Relaxed structures from a DFT study of the etch step (*O)3Si(CH3) + HF(g) + H2O(g) → (*O)2SiF(CH3) + *OH + H2O(g) (HF breaking the Si-O back bond, with H2O as the proton's relay) on amorphous SiO2 with 4.1 Si-CH3 per nm²

They can include metastable forms, forms that only their symmetry keeps from distorting, and reference structures, such as a clean host or a free molecule. Many lattices were held, and may come from another functional. Learned potentials proposed many of the starting structures, and made any amorphous part.

A slab (6 C, 1 F, 27 H, 55 O and 29 Si atoms), relaxed in r2SCAN+rVV10 with the first 34 atoms held:
118
Lattice="12.0481 0 0 -0.1842 12.0409 0 0 0 25" pbc="T T F"
H 6.495 8.504 6
H 1.397 2.37 6.221
H 5.891 4.253 6.189
H 11.44 11.547 6.235
O 0.269 11.591 6.618
O 0.771 2.226 6.933
O 8.161 3.645 7.092
H 10.633 4.226 7.212
Si 6.606 3.958 7.436
Si 6.571 8.685 7.449
Si 0.771 0.764 7.654
O 7.192 10.182 7.744
H 2.94 4.14 7.884
Si 9.444 3.98 8.027
O 5.941 2.668 8.148
O 7.549 7.546 8.092
O 5.076 8.57 8.086
O 2.237 0.405 8.21
O 6.488 5.182 8.481
O 9.145 0.083 8.704
O 11.695 0.874 8.784
O 9.067 5.368 8.81
O 3.884 10.753 8.875
O 9.703 2.679 8.951
Si 7.654 6.183 8.968
Si 7.948 10.878 9.001
Si 3.326 0.06 9.347
Si 10.2 1.178 9.301
Si 4.285 9.267 9.312
O 8.806 9.659 9.647
O 2.968 8.441 9.835
O 6.863 11.426 10.101
O 5.329 9.28 10.562
O 2.308 11.819 10.685
Si 2.998 4.302 9.334
O 2.989 5.897 9.476
O 4.471 1.164 9.66
Si 5.358 2.518 9.668
O 4.367 3.745 9.988
O 1.779 3.622 10.167
O 7.325 6.458 10.526
Si 2.855 7.028 10.59
O 6.518 2.623 10.814
O 10.335 1.086 10.902
Si 9.216 9.482 11.206
O 1.428 6.818 11.336
O 10.694 10.052 11.441
O 11.713 3.269 11.592
O 4.152 7.026 11.58
Si 1.284 3.334 11.686
O 9.041 7.971 11.719
Si 7.102 11.456 11.711
O 9.021 3.14 11.827
Si 10.442 2.329 11.94
Si 4.982 8.398 11.916
Si 7.574 2.406 12.029
Si 7.699 7.084 11.965
Si 2.026 0.318 12.131
O 7.926 0.837 12.065
O 8.195 10.35 12.098
O 1.98 1.952 12.216
O 0.336 11.86 12.356
O 6.424 7.966 12.516
O 1.672 4.592 12.675
Si 11.454 10.614 12.749
O 5.878 11.223 12.743
Si 1.179 6.149 12.799
O 3.963 9.246 12.846
O 8.042 5.979 13.068
O 0.333 9.36 13.183
O 2.792 11.662 13.249
O 10.737 1.765 13.414
O 11.726 6.197 13.419
O 7.049 2.722 13.537
O 1.951 7.196 13.8
Si 3.381 10.305 13.931
O 10.417 11.187 13.88
H 10.384 4.319 14.19
H 8.894 3.471 14.318
Si 1.166 8.549 14.309
Si 5.986 11.199 14.404
Si 10.319 0.655 14.52
Si 8.555 5.864 14.627
H 7.125 9.086 14.721
H 8.302 10.402 14.678
O 8.751 0.963 14.844
C 9.463 4.264 14.774
O 6.202 0.676 14.93
Si 7.345 1.814 14.9
O 9.732 6.993 14.923
O 2.262 9.58 14.862
O 4.565 10.651 14.946
Si 11.312 6.63 14.975
C 7.319 10.11 15.047
O 0.042 8.048 15.367
H 6.32 5.443 15.544
H 6.71 7.16 15.576
C 7.12 6.16 15.743
H 0.342 0.689 15.821
H 9.717 3.994 15.799
H -0.068 4.393 15.863
C 11.326 0.812 16.044
H 7.294 10.147 16.141
C 11.937 5.421 16.223
H 9.369 9.402 16.157
H 10.845 9.098 16.381
H 11.187 1.789 16.515
C 7.121 2.753 16.46
H 6.092 3.121 16.501
H 0.901 5.726 16.503
H 7.79 3.589 16.638
H 11.044 0.041 16.767
H 7.416 6.094 16.793
O 10.033 9.347 16.857
H 11.321 5.46 17.126
H 7.238 2.04 17.282
H 9.692 7.984 17.603
F 9.531 7.11 17.977

A slab (6 C, 1 F, 27 H, 55 O and 29 Si atoms), relaxed in r2SCAN+rVV10 with the first 34 atoms held:
118
Lattice="12.0481 0 0 -0.1842 12.0409 0 0 0 25" pbc="T T F"
H 6.495 8.504 6
H 1.397 2.37 6.221
H 5.891 4.253 6.189
H 11.44 11.547 6.235
O 0.269 11.591 6.618
O 0.771 2.226 6.933
O 8.161 3.645 7.092
H 10.633 4.226 7.212
Si 6.606 3.958 7.436
Si 6.571 8.685 7.449
Si 0.771 0.764 7.654
O 7.192 10.182 7.744
H 2.94 4.14 7.884
Si 9.444 3.98 8.027
O 5.941 2.668 8.148
O 7.549 7.546 8.092
O 5.076 8.57 8.086
O 2.237 0.405 8.21
O 6.488 5.182 8.481
O 9.145 0.083 8.704
O 11.695 0.874 8.784
O 9.067 5.368 8.81
O 3.884 10.753 8.875
O 9.703 2.679 8.951
Si 7.654 6.183 8.968
Si 7.948 10.878 9.001
Si 3.326 0.06 9.347
Si 10.2 1.178 9.301
Si 4.285 9.267 9.312
O 8.806 9.659 9.647
O 2.968 8.441 9.835
O 6.863 11.426 10.101
O 5.329 9.28 10.562
O 2.308 11.819 10.685
Si 2.998 4.295 9.332
O 2.966 5.889 9.488
O 4.47 1.166 9.661
Si 5.358 2.521 9.667
O 4.374 3.752 9.987
O 1.789 3.568 10.137
O 7.313 6.445 10.524
Si 2.827 7.029 10.595
O 6.525 2.626 10.807
O 10.354 1.092 10.902
Si 9.207 9.488 11.213
O 1.391 6.812 11.329
O 10.685 10.032 11.514
O 11.723 3.298 11.579
O 4.131 7.031 11.58
Si 1.299 3.328 11.667
O 9.022 7.973 11.705
Si 7.099 11.48 11.711
O 9.037 3.158 11.803
Si 10.459 2.351 11.921
Si 4.974 8.394 11.912
Si 7.591 2.426 12.015
Si 7.687 7.084 11.953
Si 2.023 0.295 12.14
O 7.944 0.856 12.063
O 8.18 10.36 12.096
O 1.935 1.925 12.218
O 0.368 11.761 12.425
O 6.414 7.953 12.513
O 1.744 4.588 12.616
O 5.864 11.291 12.734
Si 1.208 6.134 12.812
Si 11.433 10.567 12.841
O 3.999 9.265 12.858
O 8.051 5.988 13.065
O 2.827 11.677 13.242
O 10.76 1.783 13.395
O 0.169 9.281 13.42
O 7.085 2.777 13.521
O 11.833 6.119 13.571
O 2.04 7.232 13.716
Si 3.398 10.319 13.934
O 10.393 11.219 13.945
H 10.502 4.369 14.144
H 8.978 3.581 14.297
Si 1.209 8.477 14.383
Si 5.975 11.269 14.397
Si 10.322 0.721 14.532
Si 8.696 5.956 14.569
H 7.1 9.164 14.644
H 8.283 10.46 14.586
C 9.588 4.355 14.742
O 9.921 7.115 14.673
O 2.274 9.591 14.844
O 6.204 0.748 14.927
O 8.764 1.045 14.863
Si 7.349 1.882 14.893
C 7.316 10.178 14.989
O 4.565 10.708 14.954
H 1.795 5.078 15.325
Si 11.675 6.347 15.292
H 9.768 7.927 15.254
H 0.428 3.997 15.518
H 10.142 9.944 15.493
O 0.33 7.836 15.581
H 6.53 5.686 15.682
H 7.044 7.371 15.716
H 0.351 0.719 15.829
H 9.836 4.09 15.769
C 0.814 4.983 15.797
C 7.395 6.341 15.816
C 11.341 0.893 16.048
H 7.362 10.176 16.081
O 10.027 9.246 16.159
C 7.137 2.862 16.43
H 6.132 3.293 16.444
H 10.933 8.972 16.38
H 11.244 1.893 16.48
H 7.857 3.659 16.594
F 10.774 6.191 16.664
H 11.032 0.169 16.807
H 7.777 6.216 16.833
H 0.954 4.992 16.881
H 7.201 2.165 17.272

A slab (6 C, 1 F, 27 H, 55 O and 29 Si atoms), relaxed in r2SCAN+rVV10 with the first 34 atoms held:
118
Lattice="12.0481 0 0 -0.1842 12.0409 0 0 0 25" pbc="T T F"
H 6.495 8.504 6
H 1.397 2.37 6.221
H 5.891 4.253 6.189
H 11.44 11.547 6.235
O 0.269 11.591 6.618
O 0.771 2.226 6.933
O 8.161 3.645 7.092
H 10.633 4.226 7.212
Si 6.606 3.958 7.436
Si 6.571 8.685 7.449
Si 0.771 0.764 7.654
O 7.192 10.182 7.744
H 2.94 4.14 7.884
Si 9.444 3.98 8.027
O 5.941 2.668 8.148
O 7.549 7.546 8.092
O 5.076 8.57 8.086
O 2.237 0.405 8.21
O 6.488 5.182 8.481
O 9.145 0.083 8.704
O 11.695 0.874 8.784
O 9.067 5.368 8.81
O 3.884 10.753 8.875
O 9.703 2.679 8.951
Si 7.654 6.183 8.968
Si 7.948 10.878 9.001
Si 3.326 0.06 9.347
Si 10.2 1.178 9.301
Si 4.285 9.267 9.312
O 8.806 9.659 9.647
O 2.968 8.441 9.835
O 6.863 11.426 10.101
O 5.329 9.28 10.562
O 2.308 11.819 10.685
Si 2.991 4.293 9.336
O 2.924 5.884 9.515
O 4.465 1.171 9.662
Si 5.359 2.524 9.668
O 4.372 3.758 9.984
O 1.79 3.554 10.146
O 7.258 6.469 10.498
Si 2.818 7.037 10.611
O 6.521 2.63 10.811
O 10.376 1.106 10.903
Si 9.217 9.454 11.211
O 1.39 6.813 11.389
O 10.711 9.956 11.543
O 11.718 3.334 11.599
O 4.123 7.04 11.591
Si 1.294 3.32 11.672
O 9.003 7.934 11.665
Si 7.124 11.468 11.711
O 9.035 3.157 11.811
Si 10.461 2.364 11.929
Si 7.658 7.065 11.94
Si 4.979 8.403 11.914
Si 7.587 2.426 12.02
Si 2.038 0.28 12.148
O 7.948 0.856 12.052
O 8.22 10.362 12.089
O 1.893 1.906 12.227
O 6.413 7.974 12.519
O 0.429 11.657 12.471
O 1.787 4.571 12.629
O 3.986 9.284 12.835
O 5.912 11.248 12.756
Si 1.295 6.118 12.868
Si 11.434 10.509 12.878
O 7.939 5.887 12.976
O 2.909 11.737 13.232
O 10.784 1.782 13.392
O 7.069 2.759 13.525
O 0.12 9.208 13.521
O 2.108 7.258 13.739
O -0.03 6.003 13.842
Si 3.45 10.364 13.914
O 10.403 11.214 13.945
H 10.382 4.589 14.201
H 8.93 3.653 14.298
Si 1.277 8.511 14.417
Si 6.039 11.233 14.419
Si 10.337 0.715 14.524
Si 8.424 5.992 14.553
O 9.253 7.398 14.596
H 8.336 10.381 14.608
O 8.78 1.043 14.847
C 9.46 4.47 14.77
H 7.141 9.121 14.824
O 2.293 9.676 14.815
O 6.231 0.719 14.929
Si 7.361 1.868 14.893
O 4.617 10.676 14.957
C 7.372 10.162 15.059
H 6.243 5.239 15.424
H 6.363 7 15.402
H 9.404 7.933 15.398
Si 0.178 6.226 15.48
C 6.912 6.08 15.625
H 10.229 9.884 15.626
H 2.386 5.144 15.685
O 0.568 7.81 15.706
H 0.367 0.742 15.819
H 9.704 4.203 15.796
C 11.355 0.902 16.04
H 1.063 4.006 15.966
C 1.402 5.031 16.146
H 7.45 10.264 16.145
F 10.923 6.074 16.368
H 11.061 8.872 16.411
O 10.179 9.273 16.376
H 11.24 1.903 16.464
C 7.14 2.796 16.46
H 6.102 3.13 16.534
H 7.79 3.651 16.615
H 7.149 6.082 16.693
H 11.06 0.175 16.801
H 1.512 5.168 17.225
H 7.307 2.08 17.271

A slab (6 C, 1 F, 27 H, 55 O and 29 Si atoms), relaxed in r2SCAN+rVV10 with the first 34 atoms held:
118
Lattice="12.0481 0 0 -0.1842 12.0409 0 0 0 25" pbc="T T F"
H 6.495 8.504 6
H 1.397 2.37 6.221
H 5.891 4.253 6.189
H 11.44 11.547 6.235
O 0.269 11.591 6.618
O 0.771 2.226 6.933
O 8.161 3.645 7.092
H 10.633 4.226 7.212
Si 6.606 3.958 7.436
Si 6.571 8.685 7.449
Si 0.771 0.764 7.654
O 7.192 10.182 7.744
H 2.94 4.14 7.884
Si 9.444 3.98 8.027
O 5.941 2.668 8.148
O 7.549 7.546 8.092
O 5.076 8.57 8.086
O 2.237 0.405 8.21
O 6.488 5.182 8.481
O 9.145 0.083 8.704
O 11.695 0.874 8.784
O 9.067 5.368 8.81
O 3.884 10.753 8.875
O 9.703 2.679 8.951
Si 7.654 6.183 8.968
Si 7.948 10.878 9.001
Si 3.326 0.06 9.347
Si 10.2 1.178 9.301
Si 4.285 9.267 9.312
O 8.806 9.659 9.647
O 2.968 8.441 9.835
O 6.863 11.426 10.101
O 5.329 9.28 10.562
O 2.308 11.819 10.685
Si 3 4.302 9.336
O 2.983 5.896 9.477
O 4.467 1.167 9.664
Si 5.358 2.52 9.666
O 4.372 3.749 9.988
O 1.793 3.605 10.177
O 7.335 6.453 10.529
Si 2.853 7.028 10.594
O 6.521 2.627 10.806
O 10.338 1.085 10.902
Si 9.221 9.487 11.206
O 1.429 6.802 11.341
O 10.699 10.055 11.445
O 11.73 3.249 11.602
O 4.154 7.027 11.577
Si 1.297 3.336 11.698
O 9.049 7.975 11.714
Si 7.109 11.464 11.71
O 9.029 3.149 11.813
Si 10.443 2.327 11.94
Si 4.991 8.393 11.917
Si 7.581 2.418 12.017
Si 7.714 7.083 11.968
Si 2.022 0.304 12.131
O 7.931 0.849 12.057
O 8.198 10.356 12.096
O 2.012 1.951 12.252
O 0.33 11.868 12.361
O 6.434 7.961 12.512
O 1.688 4.586 12.687
O 5.882 11.245 12.74
Si 1.194 6.151 12.818
Si 11.449 10.615 12.761
O 3.988 9.248 12.857
O 8.078 5.987 13.074
O 0.336 9.373 13.204
O 2.802 11.658 13.239
O 10.716 1.77 13.419
O 7.047 2.744 13.519
O 11.745 6.182 13.451
O 1.969 7.217 13.788
Si 3.387 10.3 13.936
O 10.402 11.199 13.871
H 3.219 2.198 13.972
H 10.394 4.318 14.184
H 8.922 3.44 14.318
Si 1.168 8.55 14.329
Si 5.989 11.222 14.4
Si 10.289 0.654 14.516
Si 8.569 5.849 14.638
H 8.312 10.371 14.703
O 8.714 0.958 14.831
H 4.36 1.6 14.835
C 9.476 4.245 14.771
H 7.079 9.119 14.754
O 6.151 0.727 14.896
Si 7.333 1.845 14.887
O 3.6 2.205 14.86
O 2.272 9.586 14.868
O 4.562 10.691 14.946
Si 11.342 6.631 15.013
O 9.752 6.95 14.994
C 7.311 10.142 15.06
H 3.934 3.633 15.356
O 0.072 8.032 15.39
H 6.282 5.489 15.502
H 6.77 7.176 15.602
F 4.165 4.505 15.697
C 7.122 6.149 15.734
H 0.304 0.736 15.832
H 9.744 3.976 15.792
H -0.054 4.372 15.859
C 11.283 0.826 16.048
C -0.067 5.396 16.234
H 7.297 10.18 16.153
C 7.105 2.775 16.449
H 6.132 3.277 16.438
H 11.114 1.795 16.523
H 0.962 5.672 16.481
H 7.863 3.517 16.68
H 11.024 0.045 16.768
H 7.376 6.025 16.791
H 11.406 5.415 17.164
H 7.088 2.038 17.259

A slab (6 C, 1 F, 27 H, 55 O and 29 Si atoms), relaxed in r2SCAN+rVV10 with the first 34 atoms held:
118
Lattice="12.0481 0 0 -0.1842 12.0409 0 0 0 25" pbc="T T F"
H 6.495 8.504 6
H 1.397 2.37 6.221
H 5.891 4.253 6.189
H 11.44 11.547 6.235
O 0.269 11.591 6.618
O 0.771 2.226 6.933
O 8.161 3.645 7.092
H 10.633 4.226 7.212
Si 6.606 3.958 7.436
Si 6.571 8.685 7.449
Si 0.771 0.764 7.654
O 7.192 10.182 7.744
H 2.94 4.14 7.884
Si 9.444 3.98 8.027
O 5.941 2.668 8.148
O 7.549 7.546 8.092
O 5.076 8.57 8.086
O 2.237 0.405 8.21
O 6.488 5.182 8.481
O 9.145 0.083 8.704
O 11.695 0.874 8.784
O 9.067 5.368 8.81
O 3.884 10.753 8.875
O 9.703 2.679 8.951
Si 7.654 6.183 8.968
Si 7.948 10.878 9.001
Si 3.326 0.06 9.347
Si 10.2 1.178 9.301
Si 4.285 9.267 9.312
O 8.806 9.659 9.647
O 2.968 8.441 9.835
O 6.863 11.426 10.101
O 5.329 9.28 10.562
O 2.308 11.819 10.685
Si 2.999 4.302 9.336
O 2.98 5.895 9.48
O 4.467 1.167 9.664
Si 5.357 2.52 9.664
O 4.371 3.749 9.988
O 1.792 3.602 10.176
O 7.337 6.453 10.53
Si 2.852 7.029 10.596
O 6.523 2.628 10.8
O 10.339 1.086 10.902
Si 9.222 9.488 11.206
O 1.428 6.803 11.344
O 10.699 10.058 11.447
O 11.73 3.25 11.603
O 4.154 7.028 11.577
Si 1.298 3.336 11.698
O 9.05 7.976 11.714
Si 7.11 11.464 11.71
O 9.029 3.15 11.813
Si 10.444 2.329 11.941
Si 4.991 8.393 11.917
Si 7.58 2.419 12.012
Si 7.714 7.085 11.969
Si 2.023 0.304 12.132
O 7.93 0.85 12.055
O 8.2 10.358 12.096
O 2.012 1.951 12.252
O 0.332 11.867 12.365
O 6.435 7.964 12.512
O 1.691 4.587 12.685
O 5.883 11.243 12.741
Si 1.197 6.151 12.822
Si 11.447 10.617 12.765
O 3.987 9.249 12.856
O 8.077 5.993 13.078
O 0.327 9.374 13.214
O 2.805 11.66 13.24
O 10.714 1.773 13.422
O 7.039 2.748 13.511
O 11.75 6.177 13.461
O 1.971 7.221 13.789
H 3.216 2.2 13.95
Si 3.389 10.3 13.937
O 10.397 11.205 13.872
H 10.389 4.317 14.192
H 8.907 3.453 14.307
Si 1.168 8.551 14.334
Si 5.989 11.225 14.401
Si 10.278 0.659 14.517
Si 8.568 5.856 14.643
H 8.313 10.372 14.697
O 8.703 0.966 14.827
H 4.366 1.625 14.816
O 3.609 2.234 14.832
C 9.466 4.247 14.772
H 7.076 9.126 14.781
O 6.141 0.732 14.89
Si 7.322 1.851 14.88
O 2.271 9.589 14.868
O 4.565 10.687 14.947
Si 11.344 6.631 15.021
O 9.755 6.954 14.997
C 7.315 10.154 15.067
H 3.925 3.684 15.266
O 0.078 8.029 15.398
H 6.274 5.524 15.502
F 4.128 4.579 15.564
H 6.798 7.199 15.642
C 7.128 6.161 15.747
H 9.725 3.967 15.793
H 0.28 0.747 15.853
H 11.95 4.366 15.893
C 11.256 0.824 16.06
C -0.075 5.397 16.247
H 7.312 10.21 16.16
C 7.082 2.786 16.437
H 6.103 3.276 16.418
H 11.073 1.786 16.546
H 0.968 5.648 16.468
H 7.829 3.54 16.668
H 10.997 0.031 16.767
H 7.385 6.007 16.799
H 11.419 5.451 17.188
H 7.071 2.053 17.251

A slab (6 C, 1 F, 27 H, 55 O and 29 Si atoms), relaxed in r2SCAN+rVV10 with the first 34 atoms held:
118
Lattice="12.0481 0 0 -0.1842 12.0409 0 0 0 25" pbc="T T F"
H 6.495 8.504 6
H 1.397 2.37 6.221
H 5.891 4.253 6.189
H 11.44 11.547 6.235
O 0.269 11.591 6.618
O 0.771 2.226 6.933
O 8.161 3.645 7.092
H 10.633 4.226 7.212
Si 6.606 3.958 7.436
Si 6.571 8.685 7.449
Si 0.771 0.764 7.654
O 7.192 10.182 7.744
H 2.94 4.14 7.884
Si 9.444 3.98 8.027
O 5.941 2.668 8.148
O 7.549 7.546 8.092
O 5.076 8.57 8.086
O 2.237 0.405 8.21
O 6.488 5.182 8.481
O 9.145 0.083 8.704
O 11.695 0.874 8.784
O 9.067 5.368 8.81
O 3.884 10.753 8.875
O 9.703 2.679 8.951
Si 7.654 6.183 8.968
Si 7.948 10.878 9.001
Si 3.326 0.06 9.347
Si 10.2 1.178 9.301
Si 4.285 9.267 9.312
O 8.806 9.659 9.647
O 2.968 8.441 9.835
O 6.863 11.426 10.101
O 5.329 9.28 10.562
O 2.308 11.819 10.685
Si 2.999 4.303 9.334
O 2.986 5.899 9.478
O 4.469 1.165 9.659
Si 5.359 2.519 9.67
O 4.368 3.747 9.986
O 1.778 3.627 10.166
O 7.331 6.453 10.53
Si 2.851 7.03 10.592
O 6.509 2.624 10.825
O 10.329 1.081 10.9
Si 9.218 9.488 11.206
O 1.42 6.822 11.336
O 10.695 10.054 11.445
O 11.7 3.276 11.566
O 4.145 7.028 11.584
Si 1.27 3.337 11.679
O 9.044 7.974 11.718
Si 7.098 11.454 11.714
O 9.013 3.14 11.824
Si 10.436 2.33 11.93
Si 4.978 8.4 11.916
Si 7.567 2.403 12.04
Si 7.702 7.091 11.964
Si 2.024 0.322 12.129
O 7.92 0.836 12.066
O 8.195 10.351 12.098
O 1.967 1.956 12.213
O 0.338 11.855 12.35
O 6.42 7.96 12.514
O 1.643 4.594 12.678
O 5.876 11.217 12.744
Si 1.167 6.155 12.798
O 3.96 9.249 12.846
Si 11.456 10.614 12.753
O 8.059 6 13.082
O 0.333 9.353 13.181
O 2.791 11.671 13.249
O 10.754 1.77 13.396
O 11.711 6.214 13.429
O 7.06 2.719 13.554
O 1.944 7.193 13.805
Si 3.384 10.315 13.931
O 10.436 11.19 13.891
H 10.406 4.325 14.16
H 8.919 3.469 14.281
Si 1.169 8.554 14.31
Si 5.998 11.183 14.41
Si 10.349 0.666 14.519
Si 8.569 5.846 14.631
C 9.489 4.255 14.748
H 7.1 9.056 14.663
H 8.307 10.344 14.745
O 8.785 0.972 14.831
O 6.229 0.661 14.932
Si 7.372 1.795 14.911
O 2.263 9.587 14.86
O 4.563 10.661 14.947
Si 11.33 6.642 14.989
O 9.734 6.981 14.999
C 7.299 10.061 15.042
O 0.054 8.054 15.381
H 6.345 5.392 15.558
H 6.718 7.115 15.611
H 0.432 0.765 15.686
H 9.749 3.962 15.764
H -0.052 4.396 15.848
C 7.138 6.116 15.761
C 11.433 0.888 15.979
H 7.24 10.058 16.134
C 11.958 5.418 16.224
H 9.479 8.617 16.303
H 11.316 1.887 16.41
C 7.168 2.711 16.489
H 0.925 5.715 16.503
H 6.139 3.07 16.569
H 7.84 3.545 16.664
H 10.851 9.126 16.69
H 11.195 0.167 16.762
H 7.423 6.028 16.813
O 9.933 9.123 16.995
H 11.355 5.426 17.136
H 7.322 1.974 17.284
H 9.294 10.505 17.342
F 8.905 11.363 17.542

A slab (6 C, 1 F, 27 H, 55 O and 29 Si atoms), relaxed in r2SCAN+rVV10 with the first 34 atoms held:
118
Lattice="12.0481 0 0 -0.1842 12.0409 0 0 0 25" pbc="T T F"
H 6.495 8.504 6
H 1.397 2.37 6.221
H 5.891 4.253 6.189
H 11.44 11.547 6.235
O 0.269 11.591 6.618
O 0.771 2.226 6.933
O 8.161 3.645 7.092
H 10.633 4.226 7.212
Si 6.606 3.958 7.436
Si 6.571 8.685 7.449
Si 0.771 0.764 7.654
O 7.192 10.182 7.744
H 2.94 4.14 7.884
Si 9.444 3.98 8.027
O 5.941 2.668 8.148
O 7.549 7.546 8.092
O 5.076 8.57 8.086
O 2.237 0.405 8.21
O 6.488 5.182 8.481
O 9.145 0.083 8.704
O 11.695 0.874 8.784
O 9.067 5.368 8.81
O 3.884 10.753 8.875
O 9.703 2.679 8.951
Si 7.654 6.183 8.968
Si 7.948 10.878 9.001
Si 3.326 0.06 9.347
Si 10.2 1.178 9.301
Si 4.285 9.267 9.312
O 8.806 9.659 9.647
O 2.968 8.441 9.835
O 6.863 11.426 10.101
O 5.329 9.28 10.562
O 2.308 11.819 10.685
Si 2.998 4.301 9.334
O 2.989 5.896 9.475
O 4.47 1.164 9.659
Si 5.359 2.518 9.668
O 4.368 3.745 9.988
O 1.779 3.621 10.166
O 7.325 6.458 10.525
Si 2.856 7.028 10.59
O 6.518 2.622 10.813
O 10.335 1.085 10.902
Si 9.217 9.483 11.206
O 1.428 6.818 11.334
O 10.694 10.052 11.444
O 11.713 3.268 11.59
O 4.152 7.025 11.579
Si 1.285 3.333 11.686
O 9.042 7.971 11.718
Si 7.102 11.455 11.712
O 9.02 3.14 11.826
Si 10.442 2.329 11.94
Si 4.982 8.397 11.915
Si 7.573 2.405 12.029
Si 7.7 7.084 11.964
Si 2.026 0.317 12.132
O 7.926 0.837 12.065
O 8.195 10.35 12.098
O 1.979 1.951 12.217
O 0.337 11.858 12.359
O 6.425 7.966 12.516
O 1.673 4.591 12.673
O 5.878 11.223 12.743
Si 1.18 6.148 12.797
O 3.964 9.245 12.846
Si 11.453 10.614 12.752
O 8.045 5.978 13.066
O 0.329 9.358 13.189
O 2.793 11.66 13.25
O 10.738 1.765 13.413
O 11.726 6.197 13.416
O 7.048 2.722 13.536
O 1.953 7.195 13.799
Si 3.382 10.303 13.932
O 10.417 11.189 13.883
H 10.382 4.316 14.188
H 8.892 3.47 14.318
Si 1.167 8.545 14.311
Si 5.987 11.198 14.404
Si 10.319 0.657 14.521
Si 8.557 5.863 14.625
H 7.125 9.085 14.728
H 8.304 10.4 14.679
O 8.752 0.965 14.845
C 9.462 4.262 14.773
O 6.202 0.675 14.931
Si 7.344 1.814 14.9
O 9.735 6.989 14.923
O 2.263 9.578 14.862
O 4.566 10.65 14.946
Si 11.316 6.622 14.975
C 7.321 10.111 15.048
O 0.047 8.039 15.372
H 6.318 5.447 15.532
H 6.712 7.162 15.569
C 7.119 6.161 15.737
H 0.344 0.699 15.82
H 9.717 3.994 15.798
H -0.06 4.379 15.837
C 11.328 0.821 16.044
H 7.298 10.153 16.142
C 11.945 5.402 16.209
H 9.374 9.36 16.169
H 10.855 9.087 16.396
H 11.188 1.799 16.511
C 7.118 2.756 16.458
H 6.09 3.127 16.496
H 0.911 5.706 16.488
H 7.789 3.59 16.637
H 11.049 0.052 16.77
H 7.409 6.091 16.788
O 10.037 9.317 16.872
H 11.334 5.431 17.115
H 7.231 2.043 17.282
H 9.733 7.932 17.598
F 9.605 7.046 17.953

A slab (6 C, 1 F, 25 H, 54 O and 29 Si atoms), relaxed in r2SCAN+rVV10 with the first 34 atoms held:
115
Lattice="12.0481 0 0 -0.1842 12.0409 0 0 0 25" pbc="T T F"
H 6.495 8.504 6
H 1.397 2.37 6.221
H 5.891 4.253 6.189
H 11.44 11.547 6.235
O 0.269 11.591 6.618
O 0.771 2.226 6.933
O 8.161 3.645 7.092
H 10.633 4.226 7.212
Si 6.606 3.958 7.436
Si 6.571 8.685 7.449
Si 0.771 0.764 7.654
O 7.192 10.182 7.744
H 2.94 4.14 7.884
Si 9.444 3.98 8.027
O 5.941 2.668 8.148
O 7.549 7.546 8.092
O 5.076 8.57 8.086
O 2.237 0.405 8.21
O 6.488 5.182 8.481
O 9.145 0.083 8.704
O 11.695 0.874 8.784
O 9.067 5.368 8.81
O 3.884 10.753 8.875
O 9.703 2.679 8.951
Si 7.654 6.183 8.968
Si 7.948 10.878 9.001
Si 3.326 0.06 9.347
Si 10.2 1.178 9.301
Si 4.285 9.267 9.312
O 8.806 9.659 9.647
O 2.968 8.441 9.835
O 6.863 11.426 10.101
O 5.329 9.28 10.562
O 2.308 11.819 10.685
Si 2.974 4.276 9.337
O 2.863 5.863 9.52
O 4.457 1.174 9.655
Si 5.345 2.527 9.663
O 4.373 3.772 9.973
O 1.801 3.504 10.149
O 7.383 6.432 10.547
Si 2.912 7.029 10.604
O 6.486 2.614 10.821
O 10.253 1.033 10.904
Si 9.196 9.51 11.207
O 11.672 3.144 11.444
O 1.575 6.993 11.48
O 4.29 6.959 11.469
O 10.648 10.116 11.471
Si 1.221 3.255 11.646
O 9.111 7.975 11.693
Si 7.049 11.451 11.72
O 8.974 3.14 11.78
Si 10.379 2.312 11.902
Si 5.047 8.345 11.886
Si 7.538 2.414 12.039
Si 7.774 7.076 11.976
Si 1.981 0.25 12.142
O 7.85 0.833 12.129
O 8.128 10.321 12.099
H 10.769 6.75 12.155
O 1.915 1.89 12.251
O 11.308 5.959 12.296
O 0.306 11.775 12.431
O 6.49 7.947 12.505
O 1.463 4.574 12.596
Si 0.838 6.094 12.605
O 5.79 11.21 12.708
O 3.994 9.1 12.846
Si 11.316 10.628 12.849
O 8.212 6.062 13.134
O 2.723 11.501 13.216
O 10.654 1.836 13.409
O -0.068 9.284 13.444
O 7.049 2.804 13.542
Si 3.296 10.13 13.888
O 10.269 11.29 13.909
O 1.102 6.915 13.988
H 10.709 4.687 14.428
Si 5.847 11.217 14.375
Si 10.226 0.758 14.54
Si 0.82 8.436 14.498
H 9.29 3.671 14.602
Si 8.725 6.064 14.701
H 7.029 9.136 14.688
O 2.179 9.289 14.703
H 8.181 10.462 14.738
O 6.091 0.718 14.857
O 8.671 1.053 14.906
Si 7.243 1.859 14.887
O 4.436 10.614 14.913
C 9.771 4.572 14.976
O 9.684 7.391 14.995
C 7.182 10.157 15.043
H 6.481 5.444 15.503
H 6.744 7.182 15.628
H 0.277 0.763 15.799
C 7.217 6.206 15.768
O -0.004 8.328 15.881
C 11.274 0.961 16.032
H 10.007 4.444 16.036
H 7.121 10.156 16.135
Si 10.531 7.893 16.292
H 11.2 1.983 16.41
C 7.033 2.818 16.435
H 6.064 3.321 16.453
H 7.812 3.56 16.601
H 9.622 10.138 16.587
H 10.974 0.28 16.832
H 7.455 6.097 16.83
C 9.745 9.26 17.223
H 7.052 2.111 17.27
F 10.664 6.643 17.278
H 8.761 8.976 17.604
H 10.377 9.534 18.072
